Relaxed structures: Pmc21 AlGaN2(100) [wurtzite (11-20)] on F-43m AlP(110)

3 cells of AlGaN2(100) on 4 of AlP(110), with [010] along [001]; the film is strained by +1.2% and +0.5% in the plane and −0.4% along its normal. The learned potential PET-MAD placed the film on the substrate, for up to three pairs of terminations. DFT then relaxed up to 6 Å on each side of the interface, with the rest of the substrate held and the rest of the film rigid, and the same atoms of each slab alone.

The interface (76 Al, 36 Ga, 72 N and 40 P atoms), relaxed in r2SCAN+rVV10:
224
Lattice="0 5.4636 0 -15.4534 0 0 0 0 50.4" pbc="T T F"
P -11.595 1.223 7.001
P -7.732 1.223 7.001
P -3.868 1.223 7.001
P -0.005 1.223 7.001
Al -13.526 2.326 7.608
Al -9.663 2.326 7.608
Al -5.799 2.326 7.608
Al -1.936 2.326 7.608
Al -11.591 0.003 9.023
Al -7.728 0.003 9.023
Al -3.864 0.003 9.023
Al -0.001 0.003 9.023
P -13.524 4.099 9.117
P -9.66 4.099 9.117
P -5.797 4.099 9.117
P -1.934 4.099 9.117
P -11.59 1.342 11.016
P -7.727 1.342 11.016
P -3.863 1.342 11.016
P 0 1.342 11.016
Al -13.52 2.717 11.055
Al -9.657 2.717 11.055
Al -5.794 2.717 11.055
Al -1.93 2.717 11.055
Al -11.59 0 12.963
Al -7.727 0 12.963
Al -3.863 0 12.963
Al 0 0 12.963
P -13.522 4.098 12.963
P -9.658 4.098 12.963
P -5.795 4.098 12.963
P -1.932 4.098 12.963
P -11.59 1.366 14.894
P -7.727 1.366 14.894
P -3.863 1.366 14.894
P 0 1.366 14.894
Al -13.522 2.732 14.894
Al -9.658 2.732 14.894
Al -5.795 2.732 14.894
Al -1.932 2.732 14.894
Al -11.59 0 16.826
Al -7.727 0 16.826
Al -3.863 0 16.826
Al 0 0 16.826
P -13.522 4.098 16.826
P -9.658 4.098 16.826
P -5.795 4.098 16.826
P -1.932 4.098 16.826
P -11.59 1.366 18.758
P -7.727 1.366 18.758
P -3.863 1.366 18.758
P 0 1.366 18.758
Al -13.522 2.732 18.758
Al -9.658 2.732 18.758
Al -5.795 2.732 18.758
Al -1.932 2.732 18.758
P -13.524 4.145 20.615
P -9.672 4.144 20.606
Al -3.868 0.03 20.735
Al -11.581 0.059 20.719
P -1.966 4.091 20.73
Al -7.711 5.432 20.692
Al -0.035 5.439 20.684
P -5.764 4.074 20.774
Al -13.441 2.575 22.343
Al -9.716 2.667 22.408
P -7.768 1.379 22.569
P -0.05 1.403 22.594
P -11.571 1.261 22.699
Al -5.838 2.673 22.727
Al -1.912 2.836 22.723
P -3.831 1.369 22.755
P -13.671 3.959 24.172
P -9.402 4.051 24.268
Al -14.974 0.257 24.554
Al -3.998 0.077 24.76
Al -8.28 0.565 24.751
P -1.772 4.309 24.795
P -5.576 3.689 24.913
Al -11.571 4.402 25.053
N -14.674 1.134 26.217
Ga -11.267 1.115 26.156
Ga -6.302 1.08 26.169
Ga -13.805 2.927 26.23
Ga -8.711 3.103 26.24
N -1.839 3.152 26.218
N -4.246 1.038 26.327
N -9.224 1.248 26.279
Ga -3.838 2.904 26.3
N -6.639 3.187 26.26
Ga -1.11 1.351 26.434
N -11.868 2.986 26.408
Al -13.9 0.238 27.794
Al -8.729 0.334 27.848
N -14.619 3.93 27.756
N -9.38 4.019 27.843
Al -1.052 3.995 27.831
N -12.03 0.227 27.926
Al -3.661 0.24 27.896
N -6.826 0.283 27.91
N -1.75 0.291 27.86
Al -11.3 3.939 27.902
N -4.279 3.935 27.895
Al -6.177 3.995 27.905
N -14.52 1.156 29.371
Ga -11.342 1.198 29.415
N -9.36 1.195 29.418
Ga -6.181 1.223 29.439
N -4.204 1.163 29.441
Ga -1.013 1.22 29.447
Ga -13.896 3.027 29.376
Ga -8.759 3.049 29.411
Ga -3.606 3.01 29.444
N -6.783 3.072 29.428
N -1.63 3.076 29.383
N -11.937 3.056 29.454
Al -13.9 0.29 30.965
N -12.008 0.258 31.005
Al -8.764 0.302 30.976
N -6.853 0.263 30.996
Al -3.612 0.285 30.996
N -1.703 0.257 30.977
Al -1.023 3.949 30.976
N -14.581 3.976 30.954
Al -11.336 3.955 30.993
N -9.427 3.993 30.983
Al -6.191 3.957 30.99
N -4.276 3.979 30.988
N -14.509 1.177 32.546
Ga -11.334 1.206 32.546
N -9.358 1.177 32.546
Ga -6.183 1.206 32.546
N -4.207 1.177 32.546
Ga -1.031 1.206 32.546
Ga -13.908 3.039 32.546
Ga -8.757 3.039 32.546
Ga -3.605 3.039 32.546
N -11.933 3.069 32.546
N -6.782 3.069 32.546
N -1.631 3.069 32.546
Al -13.903 0.296 34.111
N -11.994 0.254 34.111
Al -8.752 0.296 34.111
N -6.843 0.254 34.111
Al -3.601 0.296 34.111
N -1.692 0.254 34.111
Al -11.328 3.949 34.111
Al -6.177 3.949 34.111
Al -1.025 3.949 34.111
N -14.57 3.99 34.11
N -9.419 3.99 34.11
N -4.268 3.99 34.11
N -14.509 1.177 35.676
Ga -11.334 1.206 35.676
N -9.358 1.177 35.676
Ga -6.183 1.206 35.676
N -4.207 1.177 35.676
Ga -1.031 1.206 35.676
Ga -13.908 3.039 35.676
Ga -8.757 3.039 35.676
Ga -3.605 3.039 35.676
N -11.933 3.069 35.676
N -6.782 3.069 35.676
N -1.631 3.069 35.676
Al -13.903 0.296 37.241
N -11.994 0.254 37.241
Al -8.752 0.296 37.241
N -6.843 0.254 37.241
Al -3.601 0.296 37.241
N -1.692 0.254 37.241
Al -11.328 3.949 37.241
Al -6.177 3.949 37.241
Al -1.025 3.949 37.241
N -14.57 3.99 37.241
N -9.419 3.99 37.241
N -4.268 3.99 37.241
N -14.504 1.183 38.8
Ga -11.328 1.205 38.803
N -9.353 1.183 38.8
Ga -6.177 1.205 38.803
N -4.202 1.183 38.8
Ga -1.025 1.205 38.803
Ga -13.903 3.04 38.804
Ga -8.752 3.04 38.804
Ga -3.601 3.04 38.804
N -11.93 3.062 38.8
N -6.779 3.062 38.8
N -1.628 3.062 38.8
Al -13.901 0.292 40.345
Al -8.749 0.292 40.345
Al -3.598 0.292 40.345
Al -11.326 3.953 40.344
Al -6.175 3.953 40.344
Al -1.023 3.953 40.344
N -11.993 0.266 40.369
N -6.842 0.266 40.369
N -1.69 0.266 40.369
N -14.569 3.98 40.369
N -9.418 3.98 40.369
N -4.267 3.98 40.369
N -14.514 1.187 41.931
N -9.363 1.187 41.931
N -4.212 1.187 41.931
N -11.938 3.06 41.931
N -6.787 3.06 41.931
N -1.636 3.06 41.931
Ga -11.336 1.22 41.982
Ga -6.184 1.22 41.982
Ga -1.033 1.22 41.982
Ga -13.909 3.027 41.983
Ga -8.758 3.027 41.983
Ga -3.607 3.027 41.983
Al -13.801 0.113 43.268
Al -8.649 0.113 43.268
Al -3.498 0.113 43.268
Al -11.225 4.133 43.269
Al -6.074 4.133 43.269
Al -0.923 4.133 43.269
N -12.037 0.256 43.479
N -6.886 0.256 43.479
N -1.735 0.256 43.479
N -14.613 3.991 43.478
N -9.462 3.991 43.478
N -4.311 3.991 43.478

The strained slab of Pmc21 AlGaN2(100) [wurtzite (11-20)] alone (36 Al, 36 Ga and 72 N atoms), relaxed in r2SCAN+rVV10:
144
Lattice="0 5.4636 0 -15.4534 0 0 0 0 30.24" pbc="T T F"
N -14.569 1.197 6.548
N -9.418 1.197 6.548
N -4.267 1.197 6.548
N -11.994 3.058 6.548
N -6.843 3.058 6.548
N -1.692 3.058 6.548
Ga -11.235 1.381 6.712
Ga -6.084 1.381 6.712
Ga -0.933 1.381 6.712
Ga -13.81 2.875 6.712
Ga -8.659 2.875 6.712
Ga -3.508 2.875 6.712
Al -13.933 0.285 8.03
Al -8.782 0.285 8.03
Al -3.631 0.285 8.03
Al -11.357 3.97 8.03
Al -6.206 3.97 8.03
Al -1.055 3.97 8.03
N -12.033 0.261 8.058
N -6.882 0.261 8.058
N -1.731 0.26 8.058
N -14.608 3.995 8.058
N -9.457 3.995 8.058
N -4.306 3.995 8.058
N -14.522 1.175 9.636
Ga -11.345 1.217 9.647
N -9.371 1.176 9.636
Ga -6.194 1.217 9.647
N -4.22 1.175 9.636
Ga -1.043 1.217 9.647
Ga -13.921 3.038 9.646
Ga -8.77 3.038 9.647
Ga -3.619 3.038 9.647
N -11.947 3.079 9.636
N -6.796 3.079 9.636
N -1.645 3.079 9.636
Al -13.925 0.299 11.194
N -12.02 0.263 11.197
Al -8.774 0.299 11.194
N -6.869 0.263 11.197
Al -3.623 0.299 11.194
N -1.718 0.263 11.197
N -14.595 3.992 11.198
Al -11.349 3.956 11.194
N -9.444 3.992 11.198
Al -6.198 3.956 11.194
N -4.293 3.992 11.198
Al -1.047 3.956 11.194
N -14.523 1.182 12.759
Ga -11.348 1.211 12.759
N -9.372 1.182 12.759
Ga -6.197 1.211 12.759
N -4.221 1.182 12.759
Ga -1.045 1.211 12.759
Ga -13.922 3.044 12.759
Ga -8.771 3.044 12.759
Ga -3.619 3.044 12.759
N -11.947 3.074 12.76
N -6.796 3.074 12.76
N -1.645 3.074 12.76
Al -13.917 0.301 14.325
N -12.008 0.259 14.324
Al -8.766 0.301 14.325
N -6.857 0.259 14.324
Al -3.615 0.301 14.325
N -1.706 0.259 14.324
N -14.584 3.995 14.324
Al -11.342 3.954 14.325
N -9.433 3.995 14.324
Al -6.191 3.954 14.325
N -4.282 3.995 14.324
Al -1.039 3.954 14.325
N -14.523 1.182 15.89
Ga -11.348 1.211 15.89
N -9.372 1.182 15.89
Ga -6.197 1.211 15.89
N -4.221 1.182 15.89
Ga -1.045 1.211 15.89
Ga -13.922 3.044 15.89
Ga -8.771 3.044 15.89
Ga -3.619 3.044 15.89
N -11.947 3.074 15.89
N -6.796 3.074 15.89
N -1.645 3.074 15.89
Al -13.917 0.301 17.455
N -12.008 0.259 17.454
Al -8.766 0.301 17.455
N -6.857 0.259 17.454
Al -3.615 0.301 17.455
N -1.706 0.259 17.454
N -14.584 3.995 17.454
Al -11.342 3.954 17.455
N -9.433 3.995 17.454
Al -6.191 3.954 17.455
N -4.282 3.995 17.454
Al -1.039 3.954 17.455
N -14.518 1.188 19.013
Ga -11.342 1.21 19.017
N -9.367 1.188 19.013
Ga -6.191 1.21 19.017
N -4.216 1.188 19.013
Ga -1.039 1.21 19.017
Ga -13.917 3.045 19.017
Ga -8.766 3.045 19.017
Ga -3.615 3.045 19.017
N -11.944 3.067 19.013
N -6.793 3.067 19.013
N -1.642 3.067 19.013
Al -13.915 0.297 20.558
N -12.007 0.271 20.582
Al -8.763 0.297 20.558
N -6.856 0.271 20.582
Al -3.612 0.297 20.558
N -1.704 0.271 20.582
N -14.583 3.985 20.582
Al -11.34 3.958 20.557
N -9.432 3.985 20.582
Al -6.189 3.958 20.557
N -4.281 3.985 20.582
Al -1.037 3.958 20.557
N -14.528 1.192 22.144
N -9.377 1.192 22.144
N -4.226 1.192 22.144
N -11.952 3.065 22.145
N -6.801 3.065 22.145
N -1.65 3.065 22.145
Ga -11.35 1.225 22.196
Ga -6.198 1.225 22.196
Ga -1.047 1.225 22.196
Ga -13.923 3.032 22.196
Ga -8.772 3.032 22.196
Ga -3.621 3.032 22.196
Al -13.815 0.118 23.481
Al -8.663 0.118 23.481
Al -3.512 0.118 23.481
Al -11.239 4.138 23.482
Al -6.088 4.138 23.482
Al -0.937 4.138 23.482
N -12.051 0.261 23.692
N -6.9 0.261 23.692
N -1.749 0.261 23.692
N -14.627 3.996 23.692
N -9.476 3.996 23.692
N -4.324 3.996 23.692

The interface (76 Al, 36 Ga, 72 N and 40 P atoms), relaxed in r2SCAN+rVV10:
224
Lattice="0 5.4636 0 -15.4534 0 0 0 0 50.4" pbc="T T F"
P -11.595 1.223 6.992
P -7.732 1.223 6.992
P -3.868 1.223 6.992
P -0.005 1.223 6.992
Al -13.526 2.326 7.599
Al -9.663 2.326 7.599
Al -5.799 2.326 7.599
Al -1.936 2.326 7.599
Al -11.591 0.003 9.014
Al -7.728 0.003 9.014
Al -3.864 0.003 9.014
Al -0.001 0.003 9.014
P -13.524 4.099 9.109
P -9.66 4.099 9.109
P -5.797 4.099 9.109
P -1.934 4.099 9.109
P -11.59 1.342 11.007
P -7.727 1.342 11.007
P -3.863 1.342 11.007
P 0 1.342 11.007
Al -13.52 2.717 11.046
Al -9.657 2.717 11.046
Al -5.794 2.717 11.046
Al -1.93 2.717 11.046
Al -11.59 0 12.954
Al -7.727 0 12.954
Al -3.863 0 12.954
Al 0 0 12.954
P -13.522 4.098 12.954
P -9.658 4.098 12.954
P -5.795 4.098 12.954
P -1.932 4.098 12.954
P -11.59 1.366 14.885
P -7.727 1.366 14.885
P -3.863 1.366 14.885
P 0 1.366 14.885
Al -13.522 2.732 14.885
Al -9.658 2.732 14.885
Al -5.795 2.732 14.885
Al -1.932 2.732 14.885
Al -11.59 0 16.817
Al -7.727 0 16.817
Al -3.863 0 16.817
Al 0 0 16.817
P -13.522 4.098 16.817
P -9.658 4.098 16.817
P -5.795 4.098 16.817
P -1.932 4.098 16.817
P -11.59 1.366 18.749
P -7.727 1.366 18.749
P -3.863 1.366 18.749
P 0 1.366 18.749
Al -13.522 2.732 18.749
Al -9.658 2.732 18.749
Al -5.795 2.732 18.749
Al -1.932 2.732 18.749
Al -11.578 0.004 20.649
P -13.537 4.129 20.618
P -9.656 4.123 20.617
Al -3.87 0.033 20.732
P -1.964 4.094 20.726
Al -7.709 5.451 20.699
Al -0.038 5.454 20.687
P -5.767 4.077 20.767
Al -13.505 2.631 22.412
Al -9.636 2.721 22.488
P -11.564 1.316 22.558
P -7.746 1.368 22.602
P -0.067 1.396 22.62
Al -5.83 2.684 22.732
Al -1.924 2.845 22.732
P -3.833 1.363 22.76
P -13.559 3.987 24.254
P -9.482 4.085 24.351
Al -11.567 5.221 24.431
Al -14.962 0.229 24.57
Al -4.03 0.089 24.776
Al -8.173 0.509 24.81
P -1.792 4.299 24.817
P -5.54 3.656 24.931
N -14.691 1.226 26.174
N -1.833 3.091 26.197
N -4.249 1.112 26.322
Al -6.209 1.182 26.308
N -9.2 1.301 26.296
Al -13.692 2.9 26.313
Al -3.753 2.906 26.345
Al -8.686 3.091 26.302
N -6.673 3.129 26.255
Al -11.158 1.198 26.382
Al -1.038 1.399 26.476
N -11.933 2.808 26.597
Ga -13.787 0.27 27.779
N -14.489 3.886 27.792
Ga -8.66 0.343 27.89
Ga -3.598 0.253 27.921
N -1.628 0.38 27.891
Ga -11.231 3.903 27.896
N -9.225 3.943 27.896
N -4.162 3.863 27.914
Ga -6.132 3.993 27.933
Ga -0.965 4.007 27.868
N -11.845 0.27 27.962
N -6.684 0.376 27.96
N -14.506 1.24 29.373
Al -13.814 3.023 29.404
N -1.63 3.013 29.408
Al -11.273 1.225 29.468
Al -6.107 1.248 29.492
N -4.2 1.248 29.468
Al -0.944 1.24 29.465
N -9.357 1.276 29.456
N -11.929 2.99 29.518
Al -8.69 3.045 29.458
N -6.777 3.009 29.465
Al -3.538 3.013 29.47
Ga -13.823 0.319 30.988
N -11.864 0.339 31.04
Ga -8.688 0.324 31.013
N -6.706 0.347 31.034
Ga -3.526 0.311 31.031
N -1.553 0.346 31.009
N -14.439 3.913 30.985
N -9.277 3.932 31.023
N -4.127 3.919 31.017
Ga -0.939 3.948 31.01
Ga -11.258 3.951 31.026
Ga -6.111 3.959 31.027
Al -11.259 1.23 32.579
Al -6.108 1.23 32.579
Al -0.957 1.23 32.579
N -14.501 1.271 32.578
N -9.35 1.271 32.578
N -4.199 1.271 32.578
Al -13.834 3.041 32.579
N -11.925 2.999 32.579
Al -8.683 3.041 32.579
N -6.774 2.999 32.579
Al -3.532 3.041 32.579
N -1.623 2.999 32.579
Ga -13.839 0.32 34.144
N -11.864 0.35 34.144
Ga -8.688 0.32 34.144
N -6.713 0.35 34.144
Ga -3.537 0.32 34.144
N -1.562 0.35 34.144
N -14.44 3.921 34.144
N -9.289 3.921 34.144
N -4.138 3.921 34.144
Ga -11.265 3.95 34.144
Ga -6.114 3.95 34.144
Ga -0.963 3.95 34.144
Al -11.259 1.23 35.709
Al -6.108 1.23 35.709
Al -0.957 1.23 35.709
N -14.501 1.271 35.709
N -9.35 1.271 35.709
N -4.199 1.271 35.709
Al -13.834 3.041 35.709
N -11.925 2.999 35.709
Al -8.683 3.041 35.709
N -6.774 2.999 35.709
Al -3.532 3.041 35.709
N -1.623 2.999 35.709
Ga -13.839 0.32 37.274
N -11.864 0.35 37.275
Ga -8.688 0.32 37.274
N -6.713 0.35 37.275
Ga -3.537 0.32 37.274
N -1.562 0.35 37.275
N -14.44 3.921 37.274
N -9.289 3.921 37.274
N -4.138 3.921 37.274
Ga -11.265 3.95 37.274
Ga -6.114 3.95 37.274
Ga -0.963 3.95 37.274
Al -11.263 1.233 38.835
Al -6.112 1.233 38.835
Al -0.96 1.233 38.835
N -14.509 1.268 38.835
N -9.358 1.268 38.835
N -4.207 1.268 38.835
Al -13.838 3.037 38.834
N -11.934 3.003 38.836
Al -8.687 3.037 38.834
N -6.783 3.003 38.836
Al -3.536 3.037 38.834
N -1.632 3.003 38.836
Ga -13.84 0.314 40.378
Ga -8.689 0.314 40.378
Ga -3.538 0.314 40.378
N -11.862 0.359 40.402
N -6.711 0.359 40.402
N -1.56 0.359 40.402
N -14.437 3.912 40.401
N -9.286 3.912 40.401
N -4.134 3.912 40.401
Ga -11.264 3.957 40.377
Ga -6.113 3.957 40.377
Ga -0.962 3.957 40.377
N -14.521 1.265 41.975
Al -11.271 1.253 42
N -9.37 1.265 41.975
Al -6.12 1.253 42
N -4.219 1.265 41.975
Al -0.969 1.253 42
Al -13.844 3.017 41.999
N -11.944 3.007 41.976
Al -8.693 3.017 41.999
N -6.793 3.007 41.976
Al -3.542 3.017 41.999
N -1.642 3.007 41.976
Ga -13.72 0.139 43.308
Ga -8.569 0.139 43.308
Ga -3.418 0.139 43.308
Ga -11.145 4.132 43.308
Ga -5.994 4.132 43.308
Ga -0.842 4.132 43.308
N -11.909 0.344 43.487
N -6.758 0.344 43.487
N -1.607 0.344 43.487
N -14.484 3.928 43.483
N -9.332 3.928 43.483
N -4.181 3.928 43.483

The strained slab of Pmc21 AlGaN2(100) [wurtzite (11-20)] alone (36 Al, 36 Ga and 72 N atoms), relaxed in r2SCAN+rVV10:
144
Lattice="0 5.4636 0 -15.4534 0 0 0 0 30.24" pbc="T T F"
N -14.539 1.262 6.538
N -9.388 1.262 6.538
N -4.237 1.261 6.538
N -11.963 2.995 6.537
N -6.812 2.995 6.537
N -1.661 2.995 6.538
Al -11.154 1.406 6.745
Al -6.003 1.406 6.745
Al -0.851 1.406 6.745
Al -13.729 2.85 6.745
Al -8.578 2.85 6.745
Al -3.427 2.85 6.745
Ga -13.84 0.299 8.04
Ga -8.689 0.299 8.04
Ga -3.538 0.299 8.04
Ga -11.264 3.957 8.04
Ga -6.113 3.957 8.04
Ga -0.962 3.957 8.04
N -11.867 0.337 8.092
N -6.715 0.336 8.092
N -1.564 0.336 8.092
N -14.442 3.92 8.092
N -9.291 3.92 8.092
N -4.14 3.92 8.092
Al -11.257 1.227 9.677
Al -6.106 1.227 9.677
Al -0.955 1.227 9.677
N -14.5 1.254 9.654
N -9.349 1.254 9.654
N -4.198 1.254 9.654
Al -13.833 3.029 9.677
N -11.924 3.003 9.654
Al -8.682 3.029 9.677
N -6.773 3.003 9.654
Al -3.53 3.029 9.677
N -1.622 3.002 9.655
Ga -13.832 0.315 11.218
N -11.859 0.335 11.226
Ga -8.681 0.315 11.218
N -6.708 0.335 11.226
Ga -3.529 0.315 11.218
N -1.557 0.335 11.226
N -14.434 3.921 11.225
Ga -11.256 3.941 11.218
N -9.283 3.921 11.226
Ga -6.105 3.941 11.218
N -4.132 3.921 11.226
Ga -0.953 3.941 11.218
Al -11.258 1.223 12.785
Al -6.107 1.223 12.785
Al -0.956 1.223 12.785
N -14.501 1.264 12.784
N -9.35 1.264 12.784
N -4.199 1.264 12.784
Al -13.834 3.033 12.785
N -11.925 2.992 12.784
Al -8.683 3.033 12.785
N -6.774 2.992 12.784
Al -3.532 3.033 12.785
N -1.623 2.992 12.784
Ga -13.839 0.313 14.35
Ga -8.687 0.313 14.35
Ga -3.536 0.313 14.35
N -14.44 3.914 14.35
Ga -11.264 3.943 14.35
N -9.289 3.914 14.35
Ga -6.113 3.943 14.35
N -4.138 3.914 14.35
Ga -0.962 3.943 14.35
N -11.864 0.342 14.35
N -6.713 0.342 14.35
N -1.562 0.342 14.35
Al -11.258 1.223 15.915
Al -6.107 1.223 15.915
Al -0.956 1.223 15.915
N -14.501 1.264 15.914
N -9.35 1.264 15.914
N -4.199 1.264 15.914
Al -13.834 3.033 15.915
N -11.925 2.992 15.914
Al -8.683 3.033 15.915
N -6.774 2.992 15.914
Al -3.532 3.033 15.915
N -1.623 2.992 15.914
Ga -13.839 0.313 17.48
N -11.864 0.342 17.48
Ga -8.687 0.313 17.48
N -6.713 0.342 17.48
Ga -3.536 0.313 17.48
N -1.562 0.342 17.48
N -14.44 3.914 17.48
Ga -11.264 3.943 17.48
N -9.289 3.914 17.48
Ga -6.113 3.943 17.48
N -4.138 3.914 17.48
Ga -0.962 3.943 17.48
Al -11.262 1.226 19.04
Al -6.111 1.226 19.04
Al -0.96 1.226 19.04
N -14.509 1.26 19.041
N -9.358 1.26 19.041
N -4.207 1.26 19.041
Al -13.838 3.03 19.04
N -11.934 2.996 19.041
Al -8.686 3.03 19.04
N -6.783 2.996 19.041
Al -3.535 3.03 19.04
N -1.632 2.996 19.041
Ga -13.84 0.307 20.583
Ga -8.689 0.307 20.583
Ga -3.538 0.307 20.583
N -11.862 0.351 20.608
N -6.711 0.351 20.608
N -1.56 0.351 20.608
N -14.436 3.905 20.607
Ga -11.264 3.95 20.582
N -9.285 3.905 20.607
Ga -6.113 3.95 20.582
N -4.134 3.905 20.607
Ga -0.961 3.95 20.582
Al -11.271 1.246 22.205
Al -6.12 1.246 22.205
Al -0.969 1.246 22.205
N -14.521 1.257 22.181
N -9.37 1.257 22.181
N -4.219 1.257 22.181
Al -13.844 3.01 22.204
N -11.944 3 22.181
Al -8.693 3.01 22.204
N -6.793 3 22.181
Al -3.542 3.01 22.204
N -1.642 3 22.181
Ga -13.72 0.132 23.514
Ga -8.569 0.132 23.514
Ga -3.418 0.132 23.514
Ga -11.144 4.125 23.514
Ga -5.993 4.125 23.514
Ga -0.842 4.125 23.514
N -11.909 0.337 23.693
N -6.758 0.337 23.693
N -1.607 0.337 23.693
N -14.483 3.92 23.688
N -9.332 3.92 23.688
N -4.181 3.92 23.688
